Relaxed structures: CaMg2P2

A uniaxial stress strained CaMg2P2 along [0001]. Positive strain is tensile. Indices refer to the conventional cell of the ordered crystal (P-3m1). The atoms and the rest of the lattice relaxed, so that the only stress is the imposed one.

CaMg2P2 (P-3m1), relaxed in r2SCAN (VASP):
{"group": "P-3m1", "cell": {"a": 4.228, "c": 6.952}, "sites": [["Ca", "1a", 0, 0, 0], ["Mg", "2d", "1/3", "2/3", 0.3654], ["P", "2d", "1/3", "2/3", 0.7457]]}

CaMg2P2 (P-3m1), relaxed in B3PW91 (VASP):
{"group": "P-3m1", "cell": {"a": 4.233, "c": 6.964}, "sites": [["Ca", "1a", 0, 0, 0], ["Mg", "2d", "1/3", "2/3", 0.3654], ["P", "2d", "1/3", "2/3", 0.7459]]}

CaMg2P2 (P-3m1), relaxed in PBEsol+D3(BJ) (SIESTA):
{"group": "P-3m1", "cell": {"a": 4.19, "c": 6.763}, "sites": [["Ca", "1a", 0, 0, 0], ["Mg", "2d", "1/3", "2/3", 0.3635], ["P", "2d", "1/3", "2/3", 0.754]]}

CaMg2P2 (P-3m1), -1.2% uniaxial strain along [0001], relaxed in r2SCAN (VASP):
{"group": "P-3m1", "cell": {"a": 4.237, "c": 6.868}, "sites": [["Ca", "1a", 0, 0, 0], ["Mg", "2d", "1/3", "2/3", 0.3646], ["P", "2d", "1/3", "2/3", 0.7467]]}

CaMg2P2 (P-3m1), -1.2% uniaxial strain along [0001], relaxed in PBEsol (VASP):
{"group": "P-3m1", "cell": {"a": 4.226, "c": 6.787}, "sites": [["Ca", "1a", 0, 0, 0], ["Mg", "2d", "1/3", "2/3", 0.3633], ["P", "2d", "1/3", "2/3", 0.7511]]}

CaMg2P2 (P-3m1), -1.2% uniaxial strain along [0001], relaxed in B3PW91 (VASP):
{"group": "P-3m1", "cell": {"a": 4.242, "c": 6.881}, "sites": [["Ca", "1a", 0, 0, 0], ["Mg", "2d", "1/3", "2/3", 0.3645], ["P", "2d", "1/3", "2/3", 0.7469]]}

CaMg2P2 (P-3m1), -1.2% uniaxial strain along [0001], relaxed in PBEsol+D3(BJ) (SIESTA):
{"group": "P-3m1", "cell": {"a": 4.201, "c": 6.682}, "sites": [["Ca", "1a", 0, 0, 0], ["Mg", "2d", "1/3", "2/3", 0.3623], ["P", "2d", "1/3", "2/3", 0.7551]]}

CaMg2P2 (P-3m1), -2.4% uniaxial strain along [0001], relaxed in r2SCAN (VASP):
{"group": "P-3m1", "cell": {"a": 4.247, "c": 6.785}, "sites": [["Ca", "1a", 0, 0, 0], ["Mg", "2d", "1/3", "2/3", 0.3635], ["P", "2d", "1/3", "2/3", 0.7478]]}

CaMg2P2 (P-3m1), -2.4% uniaxial strain along [0001], relaxed in PBEsol (VASP):
{"group": "P-3m1", "cell": {"a": 4.236, "c": 6.705}, "sites": [["Ca", "1a", 0, 0, 0], ["Mg", "2d", "1/3", "2/3", 0.3621], ["P", "2d", "1/3", "2/3", 0.7522]]}

CaMg2P2 (P-3m1), -2.4% uniaxial strain along [0001], relaxed in B3PW91 (VASP):
{"group": "P-3m1", "cell": {"a": 4.252, "c": 6.797}, "sites": [["Ca", "1a", 0, 0, 0], ["Mg", "2d", "1/3", "2/3", 0.3635], ["P", "2d", "1/3", "2/3", 0.748]]}

CaMg2P2 (P-3m1), -2.4% uniaxial strain along [0001], relaxed in PBEsol+D3(BJ) (SIESTA):
{"group": "P-3m1", "cell": {"a": 4.212, "c": 6.601}, "sites": [["Ca", "1a", 0, 0, 0], ["Mg", "2d", "1/3", "2/3", 0.361], ["P", "2d", "1/3", "2/3", 0.7563]]}

CaMg2P2 (P-3m1), -3.6% uniaxial strain along [0001], relaxed in r2SCAN (VASP):
{"group": "P-3m1", "cell": {"a": 4.257, "c": 6.701}, "sites": [["Ca", "1a", 0, 0, 0], ["Mg", "2d", "1/3", "2/3", 0.3623], ["P", "2d", "1/3", "2/3", 0.7489]]}

CaMg2P2 (P-3m1), -3.6% uniaxial strain along [0001], relaxed in PBEsol (VASP):
{"group": "P-3m1", "cell": {"a": 4.248, "c": 6.622}, "sites": [["Ca", "1a", 0, 0, 0], ["Mg", "2d", "1/3", "2/3", 0.3609], ["P", "2d", "1/3", "2/3", 0.7534]]}

CaMg2P2 (P-3m1), -3.6% uniaxial strain along [0001], relaxed in B3PW91 (VASP):
{"group": "P-3m1", "cell": {"a": 4.265, "c": 6.714}, "sites": [["Ca", "1a", 0, 0, 0], ["Mg", "2d", "1/3", "2/3", 0.3624], ["P", "2d", "1/3", "2/3", 0.7491]]}

CaMg2P2 (P-3m1), -3.6% uniaxial strain along [0001], relaxed in PBEsol+D3(BJ) (SIESTA):
{"group": "P-3m1", "cell": {"a": 4.224, "c": 6.519}, "sites": [["Ca", "1a", 0, 0, 0], ["Mg", "2d", "1/3", "2/3", 0.3597], ["P", "2d", "1/3", "2/3", 0.7575]]}

CaMg2P2 (P-3m1), -3.6% uniaxial strain along [0001], other dimensions held, relaxed in r2SCAN (VASP):
{"group": "P-3m1", "cell": {"a": 4.228, "c": 6.701}, "sites": [["Ca", "1a", 0, 0, 0], ["Mg", "2d", "1/3", "2/3", 0.3628], ["P", "2d", "1/3", "2/3", 0.7491]]}

CaMg2P2 (P-3m1), -3.6% uniaxial strain along [0001], other dimensions held, relaxed in PBEsol (VASP):
{"group": "P-3m1", "cell": {"a": 4.216, "c": 6.622}, "sites": [["Ca", "1a", 0, 0, 0], ["Mg", "2d", "1/3", "2/3", 0.3614], ["P", "2d", "1/3", "2/3", 0.7537]]}

CaMg2P2 (P-3m1), -3.6% uniaxial strain along [0001], other dimensions held, relaxed in B3PW91 (VASP):
{"group": "P-3m1", "cell": {"a": 4.233, "c": 6.714}, "sites": [["Ca", "1a", 0, 0, 0], ["Mg", "2d", "1/3", "2/3", 0.3628], ["P", "2d", "1/3", "2/3", 0.7494]]}

CaMg2P2 (P-3m1), -3.6% uniaxial strain along [0001], other dimensions held, relaxed in PBEsol+D3(BJ) (SIESTA):
{"group": "P-3m1", "cell": {"a": 4.19, "c": 6.519}, "sites": [["Ca", "1a", 0, 0, 0], ["Mg", "2d", "1/3", "2/3", 0.3603], ["P", "2d", "1/3", "2/3", 0.7577]]}
